Relaxed point defects in InAs3O9 (R-3m)

Each is one defect in a periodic cell, named by the atoms that it adds and removes. Nearby atoms may have rearranged, and its site needn't be the most stable one. Unless it was free, the lattice is the bulk crystal's, which may come from another functional.

One interstitial H atom (As24HIn8O72, charge +1), loosely relaxed in r2SCAN+rVV10:
105
Lattice="0 9.6353 4.6706 8.3444 -4.8177 4.6706 8.3444 4.8177 -4.6706" pbc="T T T"
O 6.774 3.9 -3.298
O 9.933 3.892 -3.297
O 8.343 6.645 -3.299
As 5.559 4.786 -2.327
As 11.137 4.792 -2.329
As 6.972 7.217 -2.318
O 8.353 3.013 -1.314
O 5.691 3.265 -1.265
O 11.012 3.269 -1.257
O 6.807 5.693 -1.304
O 9.89 5.701 -1.307
O 8.345 7.89 -1.26
In 4.183 2.397 0.05
In 12.515 2.383 0.042
In 8.345 4.794 -0.042
In 8.352 9.626 0.052
H 13.222 6.817 1.046
O 5.698 11.157 1.246
O 4.181 -0.669 1.276
O 12.521 -0.664 1.266
O 2.63 1.505 1.316
O 5.726 1.505 1.326
O 10.975 1.506 1.324
O 14.068 1.514 1.325
O 1.511 3.938 1.272
O 6.838 3.93 1.278
O 9.859 3.933 1.271
O 15.152 3.965 1.292
O 4.178 4.186 1.318
O 12.52 4.178 1.323
O 14.053 6.334 1.309
O 8.366 6.544 1.263
O 6.807 8.731 1.298
O 9.915 8.723 1.299
O 11.028 11.152 1.264
O 8.355 11.411 1.301
O 6.778 -0.918 1.39
O 9.926 -0.919 1.388
O 8.35 1.805 1.39
O 2.587 6.304 1.372
O 5.762 6.304 1.375
O 10.982 6.307 1.381
O 4.177 9.038 1.37
O 12.542 9 1.381
As 9.759 -2.418 2.35
As 5.559 -0.026 2.347
As 1.389 2.415 2.338
As 6.968 2.414 2.347
As 2.77 4.806 2.339
As 5.586 4.81 2.343
As 11.089 4.796 2.342
As 6.974 7.201 2.333
As 9.733 7.205 2.33
As 2.801 9.644 2.342
As 5.564 9.639 2.33
As 11.141 9.637 2.329
As 6.945 12.033 2.331
As 9.765 12.03 2.335
As 6.945 -2.414 2.35
As 11.141 -0.027 2.351
As 9.731 2.403 2.351
As 13.898 4.743 2.383
As 1.404 7.204 2.352
O 4.175 0.581 3.312
O 12.526 0.576 3.308
O 2.601 3.309 3.305
O 5.752 3.31 3.313
O 10.947 3.309 3.311
O 14.099 3.282 3.344
O 15.144 5.702 3.339
O 8.356 7.812 3.291
O 6.779 10.533 3.287
O 9.926 10.526 3.29
O 8.349 -1.8 3.379
O 5.687 -1.549 3.421
O 11.016 -1.55 3.416
O 6.798 0.885 3.384
O 9.9 0.883 3.381
O 8.353 3.064 3.42
O 4.175 5.435 3.365
O 12.528 5.444 3.35
O 1.507 5.68 3.411
O 6.842 5.682 3.413
O 9.869 5.686 3.402
O 2.641 8.11 3.365
O 5.732 8.111 3.356
O 10.983 8.105 3.354
O 14.063 8.097 3.351
O 4.184 10.291 3.404
O 12.521 10.277 3.404
In 8.354 -0.013 4.633
In 4.188 7.229 4.629
In 8.359 4.822 4.714
In 12.507 7.226 4.664
O 5.689 6.345 5.941
O 11 6.34 5.936
O 8.311 1.747 5.963
O 6.808 3.92 5.997
O 9.89 3.91 5.995
O 8.348 6.595 5.995
As 5.557 4.849 7.014
As 7.01 2.442 7.054
O 8.376 2.999 8.015
O 6.773 5.716 7.983
O 9.928 5.715 7.976

One interstitial H atom (As24HIn8O72, charge -1), loosely relaxed in r2SCAN+rVV10:
105
Lattice="0 9.6353 4.6706 8.3444 -4.8177 4.6706 8.3444 4.8177 -4.6706" pbc="T T T"
O 6.743 3.893 -3.306
O 9.933 3.919 -3.271
O 8.361 6.643 -3.271
As 9.78 2.415 -2.309
As 11.139 4.811 -2.314
As 9.737 7.241 -2.314
As 6.982 7.265 -2.309
O 8.35 3.035 -1.298
O 5.676 3.278 -1.292
O 6.804 5.715 -1.299
O 9.895 5.713 -1.288
O 11.022 3.282 -1.24
O 8.354 7.905 -1.24
In 4.17 2.409 0.015
In 8.33 4.81 -0.037
In 12.515 2.34 0.071
In 8.285 9.669 0.07
O 12.516 -0.289 1.148
O 6.001 10.986 1.151
O 4.171 -0.651 1.283
O 2.638 1.523 1.333
O 5.703 1.524 1.333
O 10.917 1.569 1.335
O 14.113 1.569 1.335
O 1.521 3.938 1.283
O 6.82 3.938 1.283
O 9.837 3.955 1.271
O 15.195 3.955 1.272
O 4.171 4.179 1.332
O 12.516 4.175 1.299
O 10.944 6.319 1.344
O 14.088 6.318 1.345
O 8.343 6.543 1.271
O 6.817 8.673 1.335
O 9.874 8.752 1.298
O 12.516 9.043 1.344
O 11.02 11.182 1.271
O 8.413 11.438 1.335
O 6.754 -0.897 1.401
O 9.945 -0.925 1.365
O 8.325 1.826 1.401
O 2.599 6.298 1.4
O 5.744 6.299 1.4
O 4.171 9.073 1.366
As 11.144 0.016 2.325
As 13.887 0.016 2.323
As 11.113 4.824 2.317
As 13.918 4.824 2.318
As 9.734 7.213 2.317
As 5.584 9.644 2.325
As 11.137 9.643 2.317
As 6.955 12.019 2.325
As 6.905 -2.402 2.361
As 5.546 -0.005 2.357
As 6.948 2.424 2.358
As 9.704 2.447 2.361
As 2.768 4.807 2.357
As 5.573 4.807 2.357
As 1.371 7.181 2.361
As 6.971 7.182 2.361
O 4.17 0.6 3.321
O 2.605 3.312 3.321
O 5.735 3.312 3.321
O 10.928 3.342 3.31
O 14.102 3.342 3.31
O 12.515 5.451 3.333
O 8.359 7.795 3.309
O 10.979 8.114 3.333
O 14.052 8.114 3.332
O 9.944 10.542 3.309
O 8.335 -1.782 3.372
O 5.663 -1.535 3.429
O 11.009 -1.54 3.381
O 12.516 0.586 3.35
O 6.79 0.896 3.383
O 9.882 0.897 3.372
O 8.331 3.088 3.43
O 4.171 5.434 3.382
O 1.502 5.672 3.429
O 6.84 5.673 3.43
O 9.846 5.686 3.359
O 15.184 5.686 3.361
O 2.623 8.11 3.373
O 5.718 8.11 3.373
O 4.17 10.306 3.379
O 12.515 10.309 3.358
O 6.764 10.546 3.351
In 8.356 -0.008 4.633
In 4.171 7.241 4.633
In 8.402 4.852 4.741
In 12.516 7.226 4.675
O 10.684 6.167 5.821
O 8.344 1.724 5.942
O 5.666 6.365 5.94
O 6.814 3.934 5.969
O 9.869 3.854 6.005
O 8.273 6.621 6.005
H 12.513 7.233 6.368
As 6.953 2.395 6.988
As 5.55 4.825 6.987
As 11.101 4.826 6.996
As 9.731 7.201 6.996
O 8.328 2.976 7.981
O 6.741 5.725 7.98
O 9.92 5.727 8.021
